Relaxed structures: K2WO2F4

In K2WO2F4, every K atom was replaced by Li, Na or Rb. Each began in the structure of K2WO2F4, and the atoms and the lattice relaxed within its symmetry.

K2WO2F4 (C2/m), relaxed in PBEsol (our DFT code):
{"group": "C2/m", "cell": {"a": 10.289, "b": 5.674, "c": 4.707, "beta": 92.03}, "sites": [["F", "8j", 0.0696, 0.2433, 0.7657], ["K", "4i", 0.1788, 0.5, 0.31], ["O", "4i", 0.1515, 0, 0.2104], ["W", "2a", 0, 0, 0]]}

K2WO2F4 (C2/m), relaxed in vdW-DF2 (VASP):
{"group": "C2/m", "cell": {"a": 10.415, "b": 5.786, "c": 4.764, "beta": 91.24}, "sites": [["F", "8j", 0.0716, 0.2463, 0.7615], ["K", "4i", 0.1761, 0.5, 0.3173], ["O", "4i", 0.1518, 0, 0.2091], ["W", "2a", 0, 0, 0]]}

K2WO2F4 (C2/m), relaxed in r2SCAN+D3(BJ) (our DFT code):
{"group": "C2/m", "cell": {"a": 10.181, "b": 5.633, "c": 4.635, "beta": 91.17}, "sites": [["F", "8j", 0.0707, 0.2456, 0.7616], ["K", "4i", 0.1774, 0.5, 0.3078], ["O", "4i", 0.1522, 0, 0.2088], ["W", "2a", 0, 0, 0]]}

K2WO2F4 (C2/m), relaxed in HSE06 (our DFT code):
{"group": "C2/m", "cell": {"a": 10.364, "b": 5.759, "c": 4.785, "beta": 92.27}, "sites": [["F", "8j", 0.0687, 0.2394, 0.7705], ["K", "4i", 0.1776, 0.5, 0.3172], ["O", "4i", 0.1489, 0, 0.2064], ["W", "2a", 0, 0, 0]]}

K2WO2F4 (C2/m), relaxed in r2SCAN0+SOC (our DFT code):
{"group": "C2/m", "cell": {"a": 10.199, "b": 5.659, "c": 4.662, "beta": 91.31}, "sites": [["F", "8j", 0.0694, 0.2427, 0.7637], ["K", "4i", 0.1773, 0.5, 0.3132], ["O", "4i", 0.1508, 0, 0.2045], ["W", "2a", 0, 0, 0]]}

Na2WO2F4 (C2/m), unstable to distortion according to a learned potential, relaxed in PBEsol (our DFT code):
{"group": "C2/m", "cell": {"a": 11.577, "b": 5.278, "c": 4.931, "beta": 112.6}, "sites": [["F", "8j", 0.0565, 0.258, 0.806], ["Na", "4i", 0.1401, 0.5, 0.5119], ["O", "4i", 0.1511, 0, 0.3035], ["W", "2a", 0, 0, 0]]}

Na2WO2F4 (C2/m), unstable to distortion according to a learned potential, relaxed in vdW-DF2 (VASP):
{"group": "C2/m", "cell": {"a": 11.458, "b": 5.4, "c": 4.933, "beta": 111.41}, "sites": [["F", "8j", 0.0609, 0.2604, 0.8041], ["Na", "4i", 0.1381, 0.5, 0.5058], ["O", "4i", 0.1519, 0, 0.3081], ["W", "2a", 0, 0, 0]]}

Na2WO2F4 (C2/m), unstable to distortion according to a learned potential, relaxed in r2SCAN+D3(BJ) (our DFT code):
{"group": "C2/m", "cell": {"a": 11.179, "b": 5.259, "c": 4.751, "beta": 110.8}, "sites": [["F", "8j", 0.0639, 0.2602, 0.8089], ["Na", "4i", 0.1381, 0.5, 0.4875], ["O", "4i", 0.1493, 0, 0.3166], ["W", "2a", 0, 0, 0]]}

Na2WO2F4 (C2/m), unstable to distortion according to a learned potential, relaxed in HSE06 (our DFT code):
{"group": "C2/m", "cell": {"a": 11.613, "b": 5.318, "c": 5.012, "beta": 113.04}, "sites": [["F", "8j", 0.0525, 0.2557, 0.8032], ["Na", "4i", 0.1394, 0.5, 0.525], ["O", "4i", 0.152, 0, 0.2907], ["W", "2a", 0, 0, 0]]}

Na2WO2F4 (C2/m), unstable to distortion according to a learned potential, relaxed in r2SCAN0+SOC (our DFT code):
{"group": "C2/m", "cell": {"a": 11.352, "b": 5.254, "c": 4.845, "beta": 111.97}, "sites": [["F", "8j", 0.0577, 0.2582, 0.805], ["Na", "4i", 0.1385, 0.5, 0.5091], ["O", "4i", 0.1504, 0, 0.3033], ["W", "2a", 0, 0, 0]]}

Rb2WO2F4 (C2/m), relaxed in r2SCAN (our DFT code):
{"group": "C2/m", "cell": {"a": 10.599, "b": 5.89, "c": 4.817, "beta": 91.42}, "sites": [["F", "8j", 0.0669, 0.2352, 0.7684], ["O", "4i", 0.1471, 0, 0.1992], ["Rb", "4i", 0.177, 0.5, 0.3063], ["W", "2a", 0, 0, 0]]}

Rb2WO2F4 (C2/m), relaxed in PBEsol (our DFT code):
{"group": "C2/m", "cell": {"a": 10.6, "b": 5.873, "c": 4.843, "beta": 91.95}, "sites": [["F", "8j", 0.066, 0.2353, 0.7693], ["O", "4i", 0.1484, 0, 0.1993], ["Rb", "4i", 0.1787, 0.5, 0.3044], ["W", "2a", 0, 0, 0]]}

Rb2WO2F4 (C2/m), relaxed in vdW-DF2 (VASP):
{"group": "C2/m", "cell": {"a": 10.774, "b": 6.018, "c": 4.892, "beta": 91.27}, "sites": [["F", "8j", 0.0685, 0.2374, 0.7663], ["O", "4i", 0.1474, 0, 0.2011], ["Rb", "4i", 0.1755, 0.5, 0.3117], ["W", "2a", 0, 0, 0]]}

Rb2WO2F4 (C2/m), relaxed in r2SCAN+D3(BJ) (our DFT code):
{"group": "C2/m", "cell": {"a": 10.537, "b": 5.851, "c": 4.772, "beta": 91.32}, "sites": [["F", "8j", 0.0675, 0.2368, 0.7668], ["O", "4i", 0.1477, 0, 0.201], ["Rb", "4i", 0.1769, 0.5, 0.3049], ["W", "2a", 0, 0, 0]]}

Rb2WO2F4 (C2/m), relaxed in HSE06 (our DFT code):
{"group": "C2/m", "cell": {"a": 10.706, "b": 5.974, "c": 4.935, "beta": 92.17}, "sites": [["F", "8j", 0.0648, 0.231, 0.7742], ["O", "4i", 0.1456, 0, 0.1944], ["Rb", "4i", 0.1776, 0.5, 0.3099], ["W", "2a", 0, 0, 0]]}

Rb2WO2F4 (C2/m), relaxed in r2SCAN0+SOC (our DFT code):
{"group": "C2/m", "cell": {"a": 10.547, "b": 5.876, "c": 4.804, "beta": 91.5}, "sites": [["F", "8j", 0.0665, 0.2341, 0.7695], ["O", "4i", 0.1463, 0, 0.1975], ["Rb", "4i", 0.1769, 0.5, 0.3091], ["W", "2a", 0, 0, 0]]}

Rb2WO2F4 (C2/m), held on the lattice of K2WO2F4, relaxed in r2SCAN (our DFT code):
{"group": "C2/m", "cell": {"a": 10.25, "b": 5.67, "c": 4.676, "beta": 91.27}, "sites": [["F", "8j", 0.0701, 0.2436, 0.7639], ["O", "4i", 0.1508, 0, 0.2071], ["Rb", "4i", 0.1772, 0.5, 0.3018], ["W", "2a", 0, 0, 0]]}

Rb2WO2F4 (C2/m), held on the lattice of K2WO2F4, relaxed in PBEsol (our DFT code):
{"group": "C2/m", "cell": {"a": 10.289, "b": 5.674, "c": 4.707, "beta": 92.03}, "sites": [["F", "8j", 0.0687, 0.243, 0.765], ["O", "4i", 0.1519, 0, 0.2072], ["Rb", "4i", 0.1785, 0.5, 0.3018], ["W", "2a", 0, 0, 0]]}

Rb2WO2F4 (C2/m), held on the lattice of K2WO2F4, relaxed in vdW-DF2 (VASP):
{"group": "C2/m", "cell": {"a": 10.415, "b": 5.786, "c": 4.764, "beta": 91.29}, "sites": [["F", "8j", 0.0714, 0.2458, 0.7627], ["O", "4i", 0.1513, 0, 0.2087], ["Rb", "4i", 0.1762, 0.5, 0.305], ["W", "2a", 0, 0, 0]]}

Rb2WO2F4 (C2/m), held on the lattice of K2WO2F4, relaxed in r2SCAN+D3(BJ) (our DFT code):
{"group": "C2/m", "cell": {"a": 10.181, "b": 5.633, "c": 4.635, "beta": 91.18}, "sites": [["F", "8j", 0.0708, 0.2451, 0.7627], ["O", "4i", 0.1515, 0, 0.2093], ["Rb", "4i", 0.1771, 0.5, 0.2998], ["W", "2a", 0, 0, 0]]}

Rb2WO2F4 (C2/m), held on the lattice of K2WO2F4, relaxed in HSE06 (our DFT code):
{"group": "C2/m", "cell": {"a": 10.367, "b": 5.76, "c": 4.785, "beta": 92.26}, "sites": [["F", "8j", 0.0677, 0.2389, 0.7697], ["O", "4i", 0.1495, 0, 0.2029], ["Rb", "4i", 0.1776, 0.5, 0.3078], ["W", "2a", 0, 0, 0]]}

Rb2WO2F4 (C2/m), held on the lattice of K2WO2F4, relaxed in r2SCAN0+SOC (our DFT code):
{"group": "C2/m", "cell": {"a": 10.199, "b": 5.659, "c": 4.664, "beta": 91.28}, "sites": [["F", "8j", 0.0697, 0.2424, 0.7651], ["O", "4i", 0.15, 0, 0.2051], ["Rb", "4i", 0.177, 0.5, 0.3045], ["W", "2a", 0, 0, 0]]}
